Relaxed structures from a DFT study of Ge on P's site in In4AsP3 (P-43m)

They can include metastable forms and reference structures, such as a clean host or a free molecule. Learned potentials proposed many of the starting structures, and made any amorphous part.

A periodic cell (As6GeIn24P17, net moment 1 μB), relaxed in DD-RSH-CAM:
48
Lattice="-5.9341 -5.9341 5.9341 -5.9341 5.9341 5.9341 -5.9341 0 -11.8683" pbc="T T T"
In -7.446 -1.494 -10.353
In -7.495 1.493 -7.379
P -8.838 -2.967 -5.985
As -11.86 -5.902 -5.907
As -5.922 -0.018 -5.933
P -8.956 2.962 -5.907
In -10.239 -4.403 -4.444
In -7.408 -1.529 -4.438
In -10.395 1.484 -4.425
Ge -11.935 -2.975 -2.988
P -8.87 -0.004 -3.002
P -2.956 -0.021 -2.972
P -11.866 2.968 -2.98
P -5.928 2.953 -2.998
In -13.359 1.484 -1.559
In -10.223 -1.534 -1.484
In -4.424 -1.524 -1.521
In -7.427 1.505 -1.525
In -10.357 4.427 -1.529
As -11.861 -0.049 -0.054
P -8.838 -3.009 0.031
As -5.926 -0.006 -0.012
P -8.896 2.959 -0.028
In -10.348 -4.451 1.504
In -13.371 -1.539 1.478
In -7.416 -1.504 1.521
In -10.35 1.488 1.47
In -4.42 1.505 1.504
In -7.439 4.419 1.487
P -8.898 0.005 2.946
P -5.933 -2.982 2.97
P -14.793 -0.025 2.959
P -2.985 -0.012 2.977
P -11.854 2.935 2.952
P -5.929 2.982 2.952
In -7.449 -4.434 4.423
In -10.37 -1.51 4.384
In -4.436 -1.523 4.427
In -13.345 1.478 4.422
In -7.441 1.531 4.398
P -8.944 -2.977 5.881
As -11.848 -0.017 5.927
As -5.955 0.009 5.895
P -8.892 2.975 5.928
In -7.499 -1.496 7.366
In -10.366 1.523 7.428
P -8.923 0.009 8.873
In -10.359 -1.491 10.355

A periodic cell (As6GeIn24P17, charge -1), relaxed in DD-RSH-CAM:
48
Lattice="-5.9341 -5.9341 5.9341 -5.9341 5.9341 5.9341 -5.9341 0 -11.8683" pbc="T T T"
In -10.368 -1.524 -7.423
In -7.447 1.484 -7.443
P -8.883 -2.985 -5.948
As -5.947 -0.034 -5.913
P -8.914 2.947 -5.932
In -10.351 -4.445 -4.436
In -7.458 -1.523 -4.41
In -10.363 1.503 -4.424
Ge -11.866 -2.97 -2.971
P -8.883 0.022 -2.955
P -2.966 -0.011 -2.971
P -11.866 2.966 -2.973
P -5.944 -2.968 -2.943
In -7.464 -4.437 -1.508
In -10.35 -1.497 -1.499
In -4.432 -1.504 -1.504
In -13.369 1.504 -1.522
In -7.427 1.525 -1.517
In -10.363 4.432 -1.514
P -8.882 -2.96 0.022
As -11.856 0.024 0.013
As -5.937 0.004 0.002
P -8.899 2.971 -0.003
In -10.355 -4.441 1.491
In -13.366 -1.525 1.48
In -7.438 -1.504 1.525
In -1.503 -1.501 1.504
In -10.37 1.532 1.517
In -4.402 1.499 1.498
In -7.435 4.43 1.497
P -11.854 -2.97 2.946
P -5.922 2.966 2.935
P -5.948 -2.97 2.98
P -14.813 -0.033 2.951
P -8.902 0.02 2.963
P -2.989 -0.034 2.973
In -7.445 -4.442 4.436
In -10.364 -1.503 4.404
In -7.431 1.532 4.408
P -8.918 -2.959 5.904
As -11.864 0.005 5.926
As -5.945 0.023 5.91
P -8.901 2.971 5.928
As -5.916 5.901 5.904
In -7.449 -1.499 7.426
In -10.373 1.528 7.443
P -8.916 0.022 8.879
In -10.34 -1.524 10.335

A periodic cell (As6GeIn24P17, charge +3), relaxed in DD-RSH-CAM:
48
Lattice="-5.9341 -5.9341 5.9341 -5.9341 5.9341 5.9341 -5.9341 0 -11.8683" pbc="T T T"
In -7.731 1.317 -7.564
P -8.736 -2.856 -6.053
As -11.822 0.01 -5.96
P -8.987 2.91 -6.031
As -5.901 0.175 -5.927
In -9.969 -4.716 -4.985
In -7.421 -1.437 -4.373
In -10.362 1.482 -4.397
P -5.916 -2.917 -2.988
P -11.828 3.012 -3.029
P -8.944 -0.03 -2.943
P -2.954 -0.038 -2.941
P -5.961 2.944 -2.93
Ge -11.186 -3.914 -2.15
In -13.304 1.526 -1.641
In -4.426 -1.497 -1.49
In -7.505 1.496 -1.497
In -10.454 4.425 -1.454
In -7.411 -4.238 -1.418
In -10.195 -1.546 -1.322
As -5.956 0.015 -0.045
As -11.848 0.055 -0.046
P -8.932 2.997 -0.032
P -8.747 -2.877 0.245
In -13.097 -1.845 1.154
In -4.502 1.536 1.442
In -10.349 1.546 1.522
In -7.47 4.451 1.464
In -10.256 -4.384 1.61
In -7.34 -1.379 1.644
P -3.131 -0.111 2.818
P -5.985 2.96 2.905
P -5.927 -2.985 2.975
P -8.91 0.062 2.992
P -15.316 0.535 3.277
In -4.499 4.4 4.326
In -7.454 -4.408 4.365
In -4.462 -1.561 4.4
In -10.404 -1.441 4.37
In -7.45 1.551 4.426
P -8.964 -2.993 5.852
As -11.91 0.019 5.891
P -8.906 2.968 5.932
As -5.99 5.901 5.857
In -7.766 -1.232 7.121
In -10.409 1.536 7.393
In -7.453 4.401 7.417
P -8.951 0.035 8.911

A periodic cell (As6GeIn24P17, charge +2, net moment 3 μB), relaxed in DD-RSH-CAM:
48
Lattice="-5.9341 -5.9341 5.9341 -5.9341 5.9341 5.9341 -5.9341 0 -11.8683" pbc="T T T"
In -7.617 1.401 -7.319
P -8.862 -2.932 -5.95
As -11.867 0.001 -5.915
As -5.897 0.028 -5.947
P -8.955 2.998 -5.903
In -10.2 -4.532 -4.533
In -7.407 -1.496 -4.425
In -10.399 1.518 -4.388
Ge -11.873 -2.948 -2.961
P -8.854 0.037 -2.998
P -2.977 0.005 -2.957
P -11.877 2.993 -2.958
In -7.401 -4.413 -1.504
In -4.427 -1.496 -1.498
In -13.352 1.517 -1.525
In -7.424 1.544 -1.487
In -10.353 4.423 -1.512
In -10.184 -1.387 -1.391
P -8.855 -2.982 0.03
As -11.884 -0.002 0
As -5.947 0.002 0
As -0.053 0.028 0.029
P -8.905 2.978 0.001
In -10.346 -4.411 1.529
In -13.355 -1.533 1.511
In -7.426 -1.475 1.541
In -1.532 -1.511 1.531
In -10.343 1.521 1.511
In -4.483 1.523 1.526
In -7.459 4.438 1.52
P -11.857 -2.967 2.967
P -5.963 -2.969 2.988
P -14.79 -0.014 2.994
P -8.91 0.008 2.976
P -3.027 -0.013 2.96
P -11.853 2.976 2.965
P -5.968 2.976 2.989
In -7.474 -4.412 4.427
In -10.394 -1.475 4.412
In -4.467 -1.532 4.442
In -7.478 1.52 4.444
In -4.476 4.437 4.444
P -8.963 -2.98 5.924
As -11.874 0.001 5.954
P -8.916 2.976 5.955
In -7.633 -1.384 7.344
In -10.398 1.542 7.441
P -8.963 0.038 8.949

A periodic cell (As6GeIn24P17, atomic moments summing to 0.6 μB), relaxed in r2SCAN+rVV10:
48
Lattice="-5.9341 -5.9341 5.9341 -5.9341 5.9341 5.9341 -5.9341 0 -11.8683" pbc="T T T"
In -7.447 -1.484 -10.339
In -10.389 -1.512 -7.411
In -7.481 1.481 -7.401
As -11.862 -5.886 -5.886
P -8.862 -2.954 -5.943
As -5.929 -0.008 -5.91
P -8.938 2.969 -5.913
In -10.241 -4.418 -4.402
In -7.415 -1.509 -4.414
In -10.391 1.518 -4.419
Ge -11.937 -2.964 -2.965
P -8.864 0.038 -2.987
P -2.959 0.007 -2.957
P -11.871 2.984 -2.96
In -7.415 -4.438 -1.491
In -16.289 -1.473 -1.491
In -10.238 -1.499 -1.51
In -4.418 -1.502 -1.507
In -13.366 1.514 -1.524
In -7.42 1.535 -1.501
In -10.365 4.436 -1.5
P -8.857 -2.978 0.027
As -11.857 -0.029 -0.039
As -5.927 0.009 0.001
P -8.896 2.978 0.002
In -10.355 -4.426 1.512
In -13.365 -1.53 1.484
In -7.426 -1.482 1.529
In -10.356 1.506 1.492
In -4.417 1.517 1.519
In -7.438 4.445 1.512
P -11.854 -2.956 2.956
P -5.952 -2.962 2.99
P -14.784 -0.03 2.984
P -8.903 0.021 2.966
P -3.002 -0.018 2.996
P -11.859 2.953 2.974
P -5.921 3.002 2.969
In -10.366 -1.492 4.415
In -7.438 1.546 4.411
In -7.455 -4.412 4.453
P -8.927 -2.945 5.926
As -11.851 0.003 5.947
As -5.959 0.038 5.917
P -8.891 2.988 5.942
In -7.48 -1.453 7.424
In -10.375 1.55 7.446
P -8.932 0.047 8.898
